Relaxed surfaces of W2Co3Si (P63/mmc)

Miller indices refer to the conventional cell with roughly a = 4.7 Å, c = 7.6 Å. A slab's termination, or an adsorbate's site, needn't be the most stable one. Unless it was free, the lattice is the bulk crystal's, which may come from another functional.

A (11-20) slab (24 Co, 8 Si and 16 W atoms, net moment 6.8 μB), relaxed in r2SCAN:
48
Lattice="7.3725 0 0 0 8.1643 0 0 0 24.1116" pbc="T T F"
Co 1.843 3.824 7.346
Co 5.529 4.34 7.346
Co 1.843 1.443 8.409
Co 5.529 6.721 8.409
Si 0 0 8.493
Si 3.686 0 8.493
W 4.067 2.716 8.666
W 6.992 2.716 8.666
W 0.381 5.448 8.666
W 3.306 5.448 8.666
Co 5.529 0.725 9.586
Co 1.843 7.44 9.586
Co 1.843 3.385 9.681
Co 5.529 4.779 9.681
W 0.472 1.347 10.878
W 3.214 1.347 10.878
Co 5.529 2.695 10.858
Co 1.843 5.469 10.858
W 4.159 6.817 10.878
W 6.9 6.817 10.878
Si 0 4.082 10.953
Si 3.686 4.082 10.953
Co 5.529 0.703 11.989
Co 1.843 7.461 11.989
Co 1.843 3.379 12.123
Co 5.529 4.785 12.123
Si 0 0 13.158
Si 3.686 0 13.158
W 4.159 2.735 13.233
W 6.9 2.735 13.233
W 0.472 5.429 13.233
W 3.214 5.429 13.233
Co 1.843 1.387 13.254
Co 5.529 6.777 13.254
Co 5.529 0.697 14.43
Co 1.843 7.467 14.43
Co 1.843 3.358 14.526
Co 5.529 4.807 14.526
W 0.381 1.366 15.446
W 3.306 1.366 15.446
W 4.067 6.798 15.446
W 6.992 6.798 15.446
Si 0 4.082 15.618
Si 3.686 4.082 15.618
Co 5.529 2.639 15.703
Co 1.843 5.525 15.703
Co 5.529 0.258 16.765
Co 1.843 7.906 16.765

A (11-20) slab with H2O added as an adsorbate (24 Co, 2 H, 1 O, 8 Si and 16 W atoms, net moment 7 μB), relaxed in r2SCAN with the first 26 atoms held:
51
Lattice="7.3725 0 0 0 8.1643 0 0 0 24.1116" pbc="T T F"
Co 1.843 3.824 6.096
Co 5.529 4.34 6.096
Si 0 0 7.243
Si 3.686 0 7.243
Co 1.843 1.443 7.159
Co 5.529 6.721 7.159
W 4.067 2.716 7.416
W 6.992 2.716 7.416
W 0.381 5.448 7.416
W 3.306 5.448 7.416
Co 5.529 0.725 8.336
Co 1.843 7.44 8.336
Co 1.843 3.385 8.431
Co 5.529 4.779 8.431
W 0.472 1.347 9.628
W 3.214 1.347 9.628
Co 5.529 2.695 9.608
Co 1.843 5.469 9.608
W 4.159 6.817 9.628
W 6.9 6.817 9.628
Si 0 4.082 9.703
Si 3.686 4.082 9.703
Co 5.529 0.703 10.739
Co 1.843 7.461 10.739
Co 1.843 3.379 10.873
Co 5.529 4.785 10.873
Si 0.004 8.161 11.905
Si 3.684 8.161 11.907
Co 1.844 1.389 11.996
W 4.161 2.738 11.972
W 6.905 2.732 11.996
W 0.469 5.437 11.994
W 3.212 5.428 11.971
Co 5.529 6.776 12.003
Co 5.529 0.696 13.181
Co 1.85 7.484 13.208
Co 1.842 3.36 13.282
Co 5.533 4.794 13.267
W 0.385 1.337 14.181
W 3.309 1.381 14.184
W 4.076 6.766 14.189
W 6.96 6.82 14.193
Si 3.691 4.079 14.364
Si 7.371 4.084 14.382
Co 5.551 2.628 14.476
Co 1.826 5.518 14.459
Co 5.3 0.3 15.523
Co 2.103 7.809 15.55
H 0.671 7.653 17.506
O 1.639 7.678 17.553
H 1.904 6.788 17.821

A (11-20) slab with NH3 added as an adsorbate (24 Co, 3 H, 1 N, 8 Si and 16 W atoms, net moment 6.8 μB), relaxed in r2SCAN with the first 26 atoms held:
52
Lattice="7.3725 0 0 0 8.1643 0 0 0 24.1116" pbc="T T F"
Co 1.843 3.824 6.096
Co 5.529 4.34 6.096
Si 0 0 7.243
Si 3.686 0 7.243
Co 1.843 1.443 7.159
Co 5.529 6.721 7.159
W 4.067 2.716 7.416
W 6.992 2.716 7.416
W 0.381 5.448 7.416
W 3.306 5.448 7.416
Co 5.529 0.725 8.336
Co 1.843 7.44 8.336
Co 1.843 3.385 8.431
Co 5.529 4.779 8.431
W 0.472 1.347 9.628
W 3.214 1.347 9.628
Co 5.529 2.695 9.608
Co 1.843 5.469 9.608
W 4.159 6.817 9.628
W 6.9 6.817 9.628
Si 0 4.082 9.703
Si 3.686 4.082 9.703
Co 5.529 0.703 10.739
Co 1.843 7.461 10.739
Co 1.843 3.379 10.873
Co 5.529 4.785 10.873
Si 0.005 8.159 11.904
Si 3.683 8.161 11.907
Co 1.844 1.389 11.999
W 4.16 2.738 11.974
W 6.905 2.732 11.993
W 0.468 5.437 11.998
W 3.212 5.43 11.975
Co 5.527 6.775 12.007
Co 5.53 0.698 13.177
Co 1.849 7.481 13.208
Co 1.843 3.362 13.278
Co 5.529 4.792 13.273
W 0.388 1.334 14.181
W 3.314 1.381 14.184
W 4.061 6.764 14.193
W 6.966 6.815 14.193
Si 3.686 4.08 14.373
Si 7.371 4.08 14.383
Co 5.55 2.631 14.482
Co 1.819 5.525 14.466
Co 5.311 0.305 15.507
Co 2.039 7.869 15.549
N 1.825 0.003 17.535
H 0.843 0.107 17.769
H 2.314 0.845 17.82
H 2.202 7.386 18.06
